Relaxed crystal structures

Ca3SiO5 (R-3), relaxed in r2SCAN:
{"group": "R-3", "cell": {"a": 6.018, "c": 28.743}, "sites": [["Ca", "18f", 0.6276, 0.0035, 0.1176], ["Si", "6c", 0, 0, 0.0558], ["O", "3a", 0, 0, 0], ["O", "18f", 0.254, -0.0012, 0.0773], ["O", "6c", 0, 0, 0.1733], ["O", "3b", 0, 0, 0.5]]}

Mg3SiO5 (R-3), relaxed in r2SCAN:
{"group": "R-3", "cell": {"a": 5.22, "c": 27.845}, "sites": [["Mg", "18f", 0.641, 0.0037, 0.1224], ["Si", "6c", 0, 0, 0.0573], ["O", "3a", 0, 0, 0], ["O", "18f", 0.2839, -0.0051, 0.0822], ["O", "6c", 0, 0, 0.1707], ["O", "3b", 0, 0, 0.5]]}

Na6Si2O7 (R-3), relaxed in PBEsol:
{"group": "R-3", "cell": {"a": 9.159, "c": 7.578}, "sites": [["Na", "18f", 0.2388, -0.0806, 0.5628], ["Si", "6c", 0, 0, 0.2219], ["O", "3a", 0, 0, 0], ["O", "18f", 0.1685, -0.0063, 0.2803]]}

K6Si2O7 (R-3), relaxed in PBEsol:
{"group": "R-3", "cell": {"a": 9.529, "c": 10.249}, "sites": [["K", "18f", 0.2491, -0.0561, 0.6631], ["Si", "6c", 0, 0, 0.1635], ["O", "3a", 0, 0, 0], ["O", "18f", 0.144, -0.0367, 0.2076]]}

Na2Si2O5 (Ccc2), relaxed in PBEsol:
{"group": "Ccc2", "cell": {"a": 6.426, "b": 15.611, "c": 4.969}, "sites": [["Na", "8d", 0.335, 0.0669, 0.07], ["Si", "8d", 0.1481, 0.1562, 0.5481], ["O", "4c", 0.25, 0.25, 0.6003], ["O", "8d", 0.3085, 0.0801, 0.5992], ["O", "8d", 0.0651, 0.1508, 0.2332]]}
